Relaxed point defects in Bi2Se3O10 (C2/c)

Each is one defect in a periodic cell, named by the atoms that it adds and removes. Nearby atoms may have rearranged, and its site needn't be the most stable one. Unless it was free, the lattice is the bulk crystal's, which may come from another functional.

Sn in place of one Bi atom (Bi23O120Se36Sn, charge -1), loosely relaxed in r2SCAN:
180
Lattice="-4.8414 11.3514 -7.4423 -4.8414 -11.3514 -7.4423 -15.9993 0 0.0118" pbc="T T T"
Sn -23.262 1.169 -13.688
O -11.865 0.063 -13.417
O -20.459 -0.949 -13.128
Se -10.529 -0.824 -12.971
O -16.439 -0.947 -12.91
O -8.431 2.872 -12.889
O -9.26 0.12 -12.512
Bi -21.665 -2.596 -12.264
Bi -13.696 1.145 -12.261
O -13.982 -2.06 -11.984
O -21.942 1.759 -11.907
O -10.791 -1.767 -11.631
O -18.711 2.075 -11.64
Se -9.13 -4.333 -11.421
Se -17.142 -0.544 -11.405
Se -9.136 3.257 -11.406
O -14.505 -4.554 -11.277
O -14.509 3.026 -11.278
O -22.478 -0.775 -11.218
O -8.026 -3.013 -11.046
O -16.028 0.77 -11.029
O -8.014 4.571 -11.003
Se -13.393 -3.24 -10.901
Se -21.374 0.571 -10.861
Se -13.39 4.332 -10.901
O -11.787 -5.84 -10.66
O -19.768 -2.075 -10.651
O -11.809 1.717 -10.665
O -19.793 5.509 -10.645
O -8.549 -5.507 -10.327
O -16.555 -1.724 -10.323
O -8.551 2.068 -10.314
O -16.544 5.843 -10.328
Bi -8.846 -1.134 -10.079
Bi -16.847 -4.936 -10.035
Bi -16.846 2.641 -10.042
Bi -8.832 6.429 -10.044
O -13.366 -7.653 -9.706
O -21.362 -3.885 -9.696
O -13.38 -0.101 -9.707
O -21.369 3.69 -9.688
O -13.372 7.465 -9.704
O -22.1 -6.627 -9.393
O -14.097 -2.837 -9.398
O -14.088 4.737 -9.397
Se -12.047 -6.743 -9.296
Se -20.042 -2.97 -9.287
Se -12.06 0.816 -9.299
O -22.08 0.943 -9.339
Se -20.05 4.604 -9.285
Se -12.055 8.383 -9.295
O -18.002 -6.617 -9.186
O -10.007 -2.838 -9.194
O -18.015 0.946 -9.193
O -10.02 4.749 -9.179
O -17.996 8.484 -9.193
O -10.727 -7.658 -8.882
O -18.725 -3.885 -8.868
O -10.739 -0.098 -8.891
O -18.73 3.685 -8.876
O -10.736 7.471 -8.879
Bi -7.261 2.636 -8.556
Bi -15.262 -8.731 -8.524
Bi -7.254 -4.93 -8.543
Bi -15.263 -1.142 -8.534
Bi -15.268 6.426 -8.534
O -7.566 -9.3 -8.259
O -15.543 -5.508 -8.256
O -7.563 -1.722 -8.275
O -15.545 2.047 -8.268
O -7.548 5.846 -8.259
O -15.523 9.583 -8.277
O -20.351 -9.558 -8.062
O -12.301 -5.841 -7.929
O -20.305 -2.064 -7.926
O -12.314 1.722 -7.936
O -20.306 5.497 -7.913
O -12.311 9.288 -7.931
Se -10.725 -10.806 -7.692
Se -18.671 -7.029 -7.659
Se -10.712 -3.239 -7.696
Se -18.72 0.548 -7.688
Se -10.722 4.337 -7.681
Se -18.708 8.078 -7.69
O -16.017 -10.628 -7.635
O -8.08 -6.799 -7.563
O -16.082 -3.014 -7.551
O -8.097 0.77 -7.56
O -16.082 4.541 -7.572
O -8.084 8.338 -7.563
O -9.592 -4.547 -7.308
O -17.603 -0.766 -7.307
O -9.608 3.026 -7.3
O -17.602 6.751 -7.33
O -9.614 10.585 -7.313
O -17.525 -8.264 -7.239
Se -6.972 -8.118 -7.183
Se -14.967 -4.327 -7.17
Se -6.977 -0.542 -7.194
Se -14.968 3.232 -7.184
Se -6.971 7.031 -7.175
Se -14.926 10.776 -7.207
O -13.366 -1.718 -6.954
O -13.359 -9.285 -6.924
O -5.38 -5.499 -6.935
O -5.375 2.068 -6.918
O -13.373 5.839 -6.936
O -5.404 9.644 -6.908
O -10.143 -9.625 -6.608
O -18.136 -5.793 -6.59
O -10.137 -2.053 -6.609
O -18.142 1.734 -6.614
O -10.14 5.517 -6.592
O -18.118 9.247 -6.614
Bi -10.415 -6.417 -6.329
Bi -18.423 -2.642 -6.326
Bi -10.421 1.149 -6.33
Bi -18.416 4.905 -6.32
Bi -10.425 8.715 -6.333
O -14.924 -7.451 -5.972
O -6.952 -3.677 -5.986
O -14.952 0.082 -5.997
O -6.948 3.899 -5.975
O -14.951 7.654 -5.986
O -7.681 -8.516 -5.681
O -15.664 -4.734 -5.668
O -7.673 -0.95 -5.686
O -15.682 2.833 -5.688
O -7.679 6.627 -5.674
Se -13.614 -8.376 -5.564
Se -5.634 -4.592 -5.572
Se -13.627 -0.826 -5.582
Se -5.635 2.978 -5.562
Se -13.629 6.746 -5.574
O -11.585 -4.727 -5.473
O -3.588 -0.948 -5.474
O -11.6 2.832 -5.464
O -3.579 6.608 -5.476
O -12.29 -7.466 -5.152
O -4.313 -3.676 -5.167
O -12.314 0.095 -5.166
O -12.311 7.666 -5.167
O -4.313 3.89 -5.148
Bi -16.857 -6.433 -4.834
Bi -8.853 -2.628 -4.82
Bi -16.833 1.127 -4.815
Bi -8.843 4.929 -4.814
O -9.12 1.737 -4.564
O -9.126 -5.836 -4.544
O -17.126 -2.063 -4.542
O -17.123 5.495 -4.538
O -5.889 -5.49 -4.205
O -13.882 -1.745 -4.232
O -5.897 2.083 -4.193
O -13.883 5.847 -4.206
Se -12.287 -4.324 -3.968
Se -4.294 -0.547 -3.972
Se -12.293 3.238 -3.957
O -9.659 -0.753 -3.85
O -17.659 -4.553 -3.828
O -17.661 3.004 -3.831
O -11.181 -3.009 -3.592
O -3.196 0.78 -3.604
O -11.176 4.551 -3.589
Se -16.546 -3.242 -3.454
Se -8.524 0.551 -3.486
Se -16.548 4.315 -3.45
O -14.968 1.675 -3.319
O -6.954 -2.067 -3.217
O -3.702 -1.716 -2.882
O -11.707 2.054 -2.876
Bi -12.021 -1.145 -2.571
Bi -4.005 2.639 -2.609
O -16.597 -0.067 -2.322
O -9.187 0.968 -1.979
O -17.244 -2.833 -1.947
Se -15.243 0.823 -1.913
O -5.182 0.95 -1.753
O -13.975 -0.167 -1.555
Bi -2.396 -1.129 -1.097

P in place of one O atom (Bi12O59PSe18, charge -1), loosely relaxed in r2SCAN:
90
Lattice="-4.8414 3.7838 -7.4423 3.1583 -7.5676 -7.4482 -7.9997 -11.3514 0.0059" pbc="T T T"
Se -2.462 -4.897 -13.212
O -8.589 -12.497 -12.993
O -4.697 -8.293 -13.038
O -1.108 -3.97 -12.652
Bi -5.663 -10.138 -12.151
O -6.033 -13.322 -12.094
O -5.983 -5.748 -11.899
Se -9.084 -12.034 -11.422
O -0.157 -6.461 -11.221
O -7.903 -10.779 -11.079
O -6.472 -8.296 -11.092
Se -5.322 -6.956 -10.879
O -2.907 -4.446 -10.91
O -3.711 -9.446 -10.626
O -8.455 -13.255 -10.403
O -4.52 -2.442 -10.381
Bi -8.863 -8.81 -10.107
Bi -0.818 -4.572 -10.106
O -5.17 -11.42 -9.802
O -5.883 -14.226 -9.559
Se -3.92 -3.852 -9.621
O -10.123 -10.507 -9.366
Se -3.905 -10.447 -9.33
O -5.795 -6.395 -9.343
O -10.851 -7.809 -9.209
O -2.089 -6.312 -9.166
O -2.548 -11.307 -8.917
O -2.617 -3.262 -8.673
Bi -7.064 -12.525 -8.625
O -7.509 -9.703 -8.457
Bi 0.796 -8.487 -8.519
Bi -7.507 -5.141 -8.501
O 0.561 -5.585 -8.28
O -8.219 -7.29 -8.177
O -7.731 -1.479 -8.096
O -4.243 -9.607 -7.943
O -5.586 -3.571 -7.853
Se -2.623 0.356 -7.825
Se -2.685 -14.693 -7.656
Se -2.762 -6.796 -7.701
O -7.841 -14.431 -7.625
O -9.37 -12.184 -7.503
Se -7.008 -8.395 -7.457
O -0.132 -10.272 -7.393
O -5.221 2.415 -7.416
O -1.621 -8.077 -7.258
O -9.625 -4.702 -7.31
Se -6.795 -15.805 -7.208
O -5.184 -13.002 -7.165
Se -7.04 -0.306 -7.052
O -10.105 -9.694 -6.836
O -2.276 -5.601 -6.579
P -5.579 -2.629 -6.621
O -2.175 -13.57 -6.484
Bi -2.347 -10.03 -6.357
O -6.821 -6.035 -6.432
Bi -10.572 -6.63 -6.294
Bi -2.03 -2.727 -6.341
O 1.11 -7.574 -6.111
O -6.926 -11.451 -6.037
O -7.699 -8.667 -5.947
O -4.237 -2.853 -5.844
Se -5.511 -12.251 -5.713
O 0.459 -4.788 -5.696
Se -5.617 -5.19 -5.62
O -6.568 -3.539 -5.632
O -3.646 -8.417 -5.47
O -2.841 -0.658 -5.433
O -4.277 -11.252 -5.25
Bi -8.989 -10.247 -4.933
Bi -0.764 -6.468 -4.946
O -5.654 -13.334 -4.476
O -0.791 -2.134 -4.454
Se -4.085 -0.395 -4.251
O -9.676 -8.222 -4.119
O -5.832 -5.546 -4.006
O -1.696 -4.552 -3.997
Se -4.289 -8.135 -3.915
Se -8.486 -6.982 -3.687
O -3.077 -6.95 -3.398
O -7.014 -9.505 -3.26
Se -0.576 -3.359 -3.317
O -3.797 -9.471 -2.982
O -3.712 -1.436 -3.007
Bi -3.901 -4.963 -2.571
O -8.649 -11.332 -2.463
Se -7.252 -10.54 -2.001
O -1.57 -2.909 -1.999
O -5.057 -6.643 -1.646
O -7.425 -9.762 -0.547

P in place of one O atom (Bi12O59PSe18, charge +1), loosely relaxed in r2SCAN:
90
Lattice="-4.8414 3.7838 -7.4423 3.1583 -7.5676 -7.4482 -7.9997 -11.3514 0.0059" pbc="T T T"
O -2.339 -5.501 -14.241
O -4.672 -8.339 -13.11
O -8.457 -12.395 -13.004
Se -2.526 -4.483 -12.953
O -1.103 -3.713 -12.566
Bi -5.697 -10.128 -12.195
O -5.974 -13.348 -12.082
O -5.999 -5.781 -11.992
O -2.862 -5.236 -11.517
Se -9.029 -12.001 -11.438
O -7.895 -10.707 -11.078
O -6.474 -8.311 -11.142
O -0.034 -6.564 -11.065
Se -5.327 -6.959 -10.944
O -3.642 -9.527 -10.712
O -8.396 -13.197 -10.404
O -4.474 -2.475 -10.406
Bi -8.902 -8.808 -10.089
Bi -0.715 -4.714 -10.011
O -5.265 -11.33 -9.84
O -5.816 -14.155 -9.521
Se -4.051 -3.798 -9.471
Se -3.944 -10.436 -9.371
O -5.82 -6.364 -9.422
O -10.125 -10.515 -9.332
O -2.107 -6.325 -9.199
O -10.843 -7.804 -9.083
O -2.681 -11.388 -8.869
O -2.607 -3.328 -8.759
Bi -7.044 -12.458 -8.66
Bi 0.736 -8.619 -8.555
Bi -7.544 -5.162 -8.541
O -7.554 -9.667 -8.411
O 0.547 -5.55 -8.312
O -8.237 -7.239 -8.163
O -7.633 -1.613 -8.167
O -5.254 -3.615 -8.076
O -4.254 -9.537 -8.014
O -4.301 -17.335 -7.933
Se -2.787 -6.875 -7.752
Se -2.615 0.355 -7.781
Se -2.732 -14.676 -7.675
O -7.83 -14.414 -7.705
O -0.244 -10.441 -7.613
O -9.351 -12.177 -7.463
Se -7.029 -8.365 -7.432
O -9.619 -4.683 -7.364
O -1.614 -8.115 -7.303
Se -6.874 -15.776 -7.158
O -5.216 -12.982 -7.122
Se -7.075 -0.35 -7.14
O -10.119 -9.708 -6.773
P -5.34 -2.611 -6.735
O -2.173 -13.531 -6.556
O -2.375 -5.663 -6.611
O -6.787 -6.042 -6.47
Bi -2.437 -10.079 -6.379
Bi -10.464 -6.539 -6.316
Bi -1.878 -2.7 -6.28
O -6.934 -11.386 -6.001
O 1.126 -7.212 -5.962
O -6.457 -3.537 -5.996
O -7.745 -8.593 -5.916
O -4.101 -2.984 -5.888
O 0.164 -4.675 -5.759
Se -5.536 -12.213 -5.682
Se -5.575 -5.212 -5.664
O -3.647 -8.404 -5.499
O -2.833 -0.711 -5.358
O -4.29 -11.218 -5.229
Bi -8.915 -10.228 -4.901
Bi -1.007 -6.406 -4.905
O -5.687 -13.28 -4.429
O -0.743 -2.111 -4.399
Se -4.027 -0.427 -4.165
O -9.669 -8.255 -3.971
Se -4.33 -8.107 -3.963
O -5.909 -5.363 -4.041
O -1.733 -4.496 -3.905
Se -8.456 -6.996 -3.635
O -3.159 -6.867 -3.475
Se -0.488 -3.368 -3.301
O -7.019 -9.566 -3.219
O -3.824 -9.414 -2.997
O -3.654 -1.531 -2.927
Bi -4.018 -4.932 -2.512
O -8.633 -11.403 -2.347
Se -7.26 -10.564 -1.927
O -1.299 -2.855 -1.888
O -5.162 -6.64 -1.702

P in place of one O atom (Bi12O59PSe18, charge +3), loosely relaxed in r2SCAN:
90
Lattice="-4.8414 3.7838 -7.4423 3.1583 -7.5676 -7.4482 -7.9997 -11.3514 0.0059" pbc="T T T"
Se -3.702 -7.619 -14.156
O -6.826 -9.76 -14.002
Se -2.572 -4.409 -13.081
O -8.359 -12.297 -12.925
O -4.55 -8.347 -12.946
O -1.29 -3.506 -12.529
O -5.911 -13.378 -12.064
Bi -5.807 -10.212 -12.038
O -6.024 -5.791 -11.932
O -2.867 -5.384 -11.769
Se -9.024 -11.955 -11.389
O -6.537 -8.314 -11.168
O -7.905 -10.624 -11.009
Se -5.375 -6.989 -10.893
O 0.022 -6.743 -10.82
O -4.386 -2.591 -10.753
O -3.778 -9.485 -10.547
O -8.373 -13.134 -10.361
Bi -8.908 -8.745 -9.979
Bi -0.708 -4.795 -10.034
O -5.196 -11.517 -9.809
Se -4.021 -3.917 -9.829
O -5.979 -14.237 -9.459
O -5.916 -6.474 -9.367
Se -3.952 -10.533 -9.292
O -10.125 -10.435 -9.254
O -2.196 -6.362 -9.254
O -2.67 -3.451 -8.988
O -2.581 -11.373 -8.891
O -10.783 -7.686 -8.905
Bi 0.793 -8.606 -8.721
Bi -7.059 -12.472 -8.577
Bi -7.571 -5.258 -8.478
O -5.511 -3.662 -8.493
O -7.49 -9.633 -8.337
O 0.495 -5.503 -8.317
O -4.348 -9.795 -7.857
Se -2.93 -7.037 -7.889
O -6.821 -1.608 -7.891
O -4.422 -17.332 -7.849
O -8.208 -7.234 -7.847
Se -2.648 0.491 -7.701
Se -2.694 -14.68 -7.619
O -7.993 -14.363 -7.608
O -0.06 -10.526 -7.508
O -9.426 -12.14 -7.445
P -5.7 -2.593 -7.393
Se -6.921 -8.385 -7.318
O -1.713 -8.19 -7.344
O -9.672 -4.746 -7.349
Se 0.965 -4.4 -7.099
O -5.23 -13.073 -7.007
O -4.456 -1.893 -7.015
O -5.354 2.3 -7.002
O -10.019 -9.641 -6.687
O -2.702 -5.823 -6.68
O -6.035 -5.979 -6.455
Bi -2.062 -2.575 -6.399
Bi -2.528 -10.142 -6.296
Bi -10.515 -6.553 -6.246
O -6.358 -3.353 -6.182
O 0.96 -7.292 -6.086
O -6.944 -11.442 -5.96
O -7.502 -8.676 -5.758
O -0.107 -4.749 -5.818
Se -5.107 -4.842 -5.738
Se -5.545 -12.251 -5.598
O -3.673 -8.471 -5.425
O -2.872 -0.706 -5.302
O -4.299 -11.243 -5.158
Bi -1.202 -6.537 -5.061
Bi -8.79 -10.245 -4.853
O -0.838 -2.229 -4.554
O -5.707 -13.232 -4.277
O -5.419 -5.026 -4.088
Se -4.06 -0.468 -4.103
O -9.666 -8.28 -3.987
Se -4.366 -8.147 -3.896
O -1.903 -4.6 -3.922
Se -8.493 -7.018 -3.549
O -3.168 -6.923 -3.43
Se -0.604 -3.473 -3.427
O -7.031 -9.559 -3.123
O -3.725 -1.706 -2.986
O -3.846 -9.447 -2.912
Bi -3.91 -4.982 -2.423
O -8.543 -11.491 -2.345
O -1.33 -2.884 -1.991
Se -7.262 -10.548 -1.821
O -5.088 -6.679 -1.645

P in place of one O atom (Bi12O59PSe18, atomic moments summing to 0.7 μB), loosely relaxed in r2SCAN:
90
Lattice="-4.8414 3.7838 -7.4423 3.1583 -7.5676 -7.4482 -7.9997 -11.3514 0.0059" pbc="T T T"
O -7.039 -9.796 -13.9
Se -2.473 -4.89 -13.231
O -8.587 -12.493 -12.979
O -4.648 -8.302 -12.974
O -1.119 -3.98 -12.654
O -5.972 -13.276 -12.113
Bi -5.739 -10.148 -12.105
O -6.023 -5.742 -11.897
Se -9.082 -12.037 -11.41
O -0.071 -6.453 -11.186
O -7.904 -10.765 -11.065
O -6.512 -8.283 -11.101
Se -5.347 -6.949 -10.885
O -2.897 -4.628 -10.892
O -3.733 -9.435 -10.604
O -4.372 -2.487 -10.496
O -8.428 -13.248 -10.406
Bi -8.9 -8.809 -10.097
Bi -0.773 -4.592 -10.097
O -5.126 -11.471 -9.815
Se -3.86 -3.884 -9.66
O -5.931 -14.232 -9.563
O -10.151 -10.503 -9.356
O -5.827 -6.387 -9.354
Se -3.894 -10.46 -9.326
O -10.868 -7.811 -9.176
O -1.944 -6.374 -9.132
O -2.507 -11.271 -8.919
O -2.542 -3.304 -8.723
Bi -7.042 -12.491 -8.631
Bi 0.801 -8.463 -8.563
Bi -7.583 -5.191 -8.556
O -7.503 -9.712 -8.473
O 0.6 -5.518 -8.273
O -8.227 -7.303 -8.137
O -4.294 -17.342 -7.957
O -5.702 -3.387 -8.049
O -7.806 -1.463 -8.008
O -4.28 -9.667 -7.921
Se -2.614 0.387 -7.798
Se -2.75 -6.833 -7.731
Se -2.722 -14.701 -7.632
O -7.841 -14.37 -7.547
O -9.358 -12.183 -7.532
Se -6.961 -8.413 -7.486
O -5.239 2.435 -7.441
O -0.11 -10.238 -7.317
O -9.651 -4.712 -7.325
O -5.162 -12.985 -7.172
O -1.653 -8.118 -7.207
Se -6.806 -15.769 -7.148
Se -7.102 -0.26 -7.006
O -10.043 -9.673 -6.834
P -5.688 -2.649 -6.741
O -2.356 -5.646 -6.566
O -6.614 -6.063 -6.49
Bi -1.955 -2.665 -6.379
Bi -2.44 -10.038 -6.318
Bi -10.573 -6.637 -6.269
O 1.115 -7.539 -6.109
O -4.338 -2.463 -6.09
O -6.956 -11.508 -6.032
O -7.569 -8.692 -5.947
Se -5.524 -12.275 -5.709
O 0.374 -4.785 -5.687
O -6.585 -3.503 -5.729
Se -5.515 -5.167 -5.643
O -3.739 -8.443 -5.449
O -2.714 -0.621 -5.398
O -4.32 -11.254 -5.209
Bi -0.769 -6.523 -4.965
Bi -8.921 -10.214 -4.919
O -5.65 -13.376 -4.486
O -0.789 -2.224 -4.441
Se -4.011 -0.358 -4.273
O -9.644 -8.165 -4.183
O -5.765 -5.523 -4.049
Se -4.358 -8.162 -3.888
O -1.715 -4.643 -3.91
Se -8.47 -6.94 -3.679
O -3.117 -7.03 -3.339
Se -0.609 -3.428 -3.274
O -7.022 -9.493 -3.216
O -3.697 -1.443 -3.05
O -3.873 -9.527 -2.972
O -8.654 -11.332 -2.462
Bi -3.882 -5 -2.529
Se -7.265 -10.538 -1.964
O -1.628 -2.929 -1.979
O -5.138 -6.624 -1.633

P in place of one O atom (Bi12O59PSe18, charge +2, atomic moments summing to 0.7 μB), loosely relaxed in r2SCAN:
90
Lattice="-4.8414 3.7838 -7.4423 3.1583 -7.5676 -7.4482 -7.9997 -11.3514 0.0059" pbc="T T T"
O -6.834 -9.702 -13.981
Se -3.699 -7.56 -13.931
Se -2.478 -4.516 -13.121
O -8.375 -12.207 -12.912
O -4.741 -8.335 -12.864
O -1.423 -3.34 -12.616
O -6.047 -13.435 -11.983
Bi -5.83 -10.202 -12.011
O -6.052 -5.849 -11.866
O -2.511 -5.545 -11.813
Se -9.088 -11.879 -11.389
O -7.977 -10.551 -10.997
O -6.566 -8.37 -11.044
Se -5.426 -14.612 -10.93
Se -5.41 -7.032 -10.813
O 0.061 -7.007 -10.789
O -4.409 -2.695 -10.669
O -3.815 -9.616 -10.542
O -8.477 -13.047 -10.332
Bi -0.691 -4.985 -10.056
Bi -8.895 -8.682 -9.945
Se -3.956 -4.075 -9.863
O -5.251 -11.596 -9.713
O -6.169 -14.308 -9.41
O -5.978 -6.503 -9.297
O -2.189 -6.53 -9.324
Se -3.973 -10.624 -9.244
O -10.12 -10.357 -9.168
O -2.537 -3.647 -9.098
O -10.753 -7.584 -8.858
O -2.622 -11.474 -8.812
Bi 0.795 -8.689 -8.704
Bi -7.156 -12.513 -8.531
Bi -7.561 -5.113 -8.461
O -5.145 -3.983 -8.377
O -6.831 -2.145 -8.374
O -7.516 -9.516 -8.275
O 0.421 -5.559 -8.22
O -4.426 -17.21 -7.925
O -4.336 -9.793 -7.849
O -8.242 -7.11 -7.807
Se -2.847 -7.031 -7.841
O -4.323 -1.701 -7.825
Se -2.628 -14.594 -7.661
P -5.528 -2.56 -7.741
O 0.007 -10.598 -7.556
Se -2.747 0.61 -7.644
O -0.099 -3.027 -7.518
O -1.676 -8.248 -7.365
O -9.545 -12.042 -7.282
Se -6.969 -8.256 -7.263
O -9.653 -4.683 -7.305
Se -6.996 -15.715 -7.131
O -5.167 2.327 -7.086
O -5.313 -13.115 -6.942
O -2.408 -5.767 -6.776
O -10.115 -9.575 -6.572
Bi -2.303 -2.553 -6.517
Bi -2.479 -10.153 -6.314
Bi -10.587 -6.477 -6.263
O -6.473 -5.62 -6.248
O -5.845 -3.02 -6.237
O -6.864 -11.279 -5.988
O 0.855 -7.727 -6.031
O -7.586 -8.58 -5.716
O 0.31 -4.855 -5.669
Se -5.153 -4.753 -5.734
Se -5.557 -12.211 -5.572
O -3.655 -8.465 -5.468
O -3.518 -1.003 -5.37
O -4.226 -11.307 -5.162
Bi -1.075 -6.512 -5.046
Bi -8.741 -10.261 -4.862
O -1.028 -2.125 -4.677
O -5.83 -13.104 -4.21
O -5.327 -4.675 -4.071
O -1.81 -4.569 -4.008
O -9.647 -8.387 -3.909
Se -4.328 -8.057 -3.948
Se -4.273 -0.64 -3.906
O -3.142 -6.813 -3.555
Se -0.587 -3.349 -3.573
O -7.001 -9.572 -3.197
O -3.849 -9.333 -2.922
O -3.783 -1.901 -2.854
Bi -3.688 -4.901 -2.378
O -8.502 -11.479 -2.347
O -1.288 -2.883 -2.086
Se -7.251 -10.504 -1.849
O -4.913 -6.64 -1.629

Rh in place of one Bi atom (Bi11O60RhSe18, charge -2), loosely relaxed in r2SCAN:
90
Lattice="-4.8414 3.7838 -7.4423 3.1583 -7.5676 -7.4482 -7.9997 -11.3514 0.0059" pbc="T T T"
O -2.181 -4.935 -14.503
Rh -7.518 -13.668 -13.593
O -4.471 -8.497 -13.102
Se -2.293 -3.896 -13.132
O -8.824 -12.383 -12.912
O -8.457 -15.216 -12.718
Bi -5.666 -10.202 -12.318
O -6.18 -13.441 -12.095
O -6.133 -5.845 -11.954
O -2.514 -4.993 -11.81
Se -9.222 -11.893 -11.301
O -6.511 -8.369 -11.284
O -7.997 -10.656 -11.051
Se -5.456 -14.527 -10.974
Se -5.465 -7.007 -10.922
O -3.853 -2.188 -10.707
O -3.851 -9.595 -10.61
Bi -0.782 -4.806 -10.397
O -8.611 -13.122 -10.301
Bi -8.802 -8.761 -9.996
O -5.349 -11.552 -9.782
O -5.368 -4.026 -9.615
O -6.174 -14.185 -9.459
O -6.171 -6.687 -9.392
O -1.906 -6.584 -9.379
Se -4.094 -10.583 -9.305
Se -4.051 -3.063 -9.311
O -9.875 -10.529 -9.19
O -2.737 -11.437 -8.889
O -10.813 -7.99 -8.946
O -2.697 -3.941 -8.945
Bi -7.293 -12.528 -8.494
Bi -7.321 -5.016 -8.498
O -7.515 -9.37 -8.257
Bi 0.724 -8.462 -8.266
O 0.526 -5.532 -8.273
O -7.472 -1.583 -8.255
O -4.281 -2.121 -7.97
O -4.458 -9.762 -7.908
Se -2.745 -6.94 -7.95
O -4.059 -17.342 -7.734
Se -2.635 0.45 -7.687
Se -2.699 -14.554 -7.65
O -1.843 -8.394 -7.572
O -8.169 -6.907 -7.581
O -8.035 -14.374 -7.489
O -0.099 -10.481 -7.47
O -1.593 -0.933 -7.399
Se -6.931 -15.734 -7.181
Se -6.982 -8.147 -7.169
Se -6.954 -0.398 -7.139
O -5.297 -13.047 -7
O -9.666 -4.49 -7.046
O -5.473 -5.612 -6.871
O -2.12 -5.896 -6.749
O -2.179 -13.324 -6.566
O -9.943 -9.803 -6.609
Bi -2.523 -10.167 -6.392
Bi -2.376 -2.719 -6.271
O 0.499 -7.794 -6.132
O -6.968 -11.37 -5.975
O -6.936 -3.662 -6.004
O 0.362 -4.805 -5.673
Se -5.596 -12.218 -5.598
O -7.572 -8.599 -5.645
O -3.588 -0.993 -5.593
O -3.667 -8.483 -5.47
Se -5.676 -4.64 -5.546
O -4.34 -11.232 -5.158
O -4.314 -3.779 -5.178
Bi -0.812 -6.554 -5
Bi -8.81 -10.283 -4.72
O -1.108 -1.973 -4.538
O -5.804 -13.181 -4.273
O -5.985 -5.466 -4.153
Se -4.26 -0.526 -4.067
Se -4.343 -8.089 -3.945
O -1.794 -4.407 -3.841
O -3.118 0.822 -3.79
O -9.501 -8.429 -3.724
O -3.241 -6.772 -3.597
Se -0.639 -3.184 -3.385
O -6.753 -9.606 -3.013
O -3.733 -1.679 -2.998
O -3.734 -9.278 -2.876
Bi -3.895 -4.87 -2.62
O -8.575 -11.224 -2.185
O -1.28 -2.714 -1.896
Se -7.103 -10.604 -1.746
O -4.994 -6.659 -1.628

Rh in place of one Bi atom (Bi11O60RhSe18), loosely relaxed in r2SCAN:
90
Lattice="-4.8414 3.7838 -7.4423 3.1583 -7.5676 -7.4482 -7.9997 -11.3514 0.0059" pbc="T T T"
Rh -7.874 -13.558 -13.67
O -4.5 -8.555 -13.155
Se -2.306 -4.498 -13.115
O -9.067 -12.227 -12.912
O -8.925 -14.997 -12.653
Bi -5.724 -10.225 -12.31
O -6.459 -13.401 -12.203
O -5.879 -5.864 -12.055
O -2.53 -5.442 -11.773
Se -9.345 -11.735 -11.268
O -6.442 -8.336 -11.251
Se -5.697 -14.459 -11.093
O -8.08 -10.532 -11.062
Se -5.262 -7.049 -10.991
O 0.03 -6.875 -10.934
O -3.747 -9.814 -10.756
O -3.825 -1.997 -10.634
O -8.727 -12.959 -10.278
Bi -0.802 -4.944 -10.054
Bi -8.785 -8.636 -9.935
O -5.384 -11.555 -9.732
O -5.393 -3.827 -9.713
O -6.41 -14.181 -9.556
Se -4.024 -10.675 -9.37
O -5.792 -6.563 -9.446
Se -4.061 -2.934 -9.288
O -2.064 -6.59 -9.212
O -10.014 -10.33 -9.13
O -2.752 -11.657 -8.947
O -2.742 -3.858 -8.916
O -10.659 -7.553 -8.744
Bi 0.783 -8.687 -8.594
Bi -7.15 -5.059 -8.579
Bi -7.348 -12.45 -8.508
O -7.466 -9.476 -8.275
O -7.44 -1.667 -8.298
O 0.426 -5.511 -8.235
O -4.215 -9.708 -8.038
O -4.314 -2.062 -7.902
O -7.962 -7.012 -7.82
O -4.431 -17.285 -7.744
Se -2.746 -14.522 -7.744
Se -2.704 -7.024 -7.691
Se -2.717 0.545 -7.648
O -0.02 -10.538 -7.545
O -0.136 -3 -7.545
O -1.549 -8.309 -7.325
O -1.625 -0.808 -7.336
Se -6.986 -15.64 -7.188
Se -6.883 -8.247 -7.22
Se -6.915 -0.511 -7.173
O -9.912 -4.577 -7.115
O -5.25 2.184 -7.046
O -5.431 -13.119 -6.899
O -5.378 -5.56 -6.933
O -2.148 -13.359 -6.641
O -2.128 -5.828 -6.612
O -10.103 -9.691 -6.528
Bi -2.357 -10.222 -6.383
Bi -2.447 -2.663 -6.327
O -6.89 -11.191 -5.991
O 1.205 -7.356 -5.992
O -7.04 -3.828 -5.98
O -7.621 -8.518 -5.704
O 0.345 -4.684 -5.673
Se -5.604 -12.155 -5.563
Se -5.67 -4.666 -5.561
O -3.57 -8.56 -5.527
O -3.602 -0.961 -5.446
O -4.244 -11.28 -5.221
O -4.384 -3.699 -5.173
Bi -0.801 -6.403 -4.851
Bi -8.761 -10.189 -4.798
O -1.14 -2.036 -4.553
O -5.879 -5.598 -4.212
O -5.903 -12.958 -4.148
Se -4.212 -8.184 -3.992
O -9.697 -8.397 -3.852
O -1.663 -4.543 -3.879
Se -4.279 -0.571 -3.929
O -3.116 -6.842 -3.659
Se -0.537 -3.226 -3.493
O -6.938 -9.463 -2.999
O -3.557 -9.382 -2.964
O -3.723 -1.786 -2.864
Bi -3.945 -5.001 -2.633
O -8.436 -11.439 -2.24
O -1.211 -2.827 -1.977
Se -7.168 -10.5 -1.734
O -4.876 -6.79 -1.659
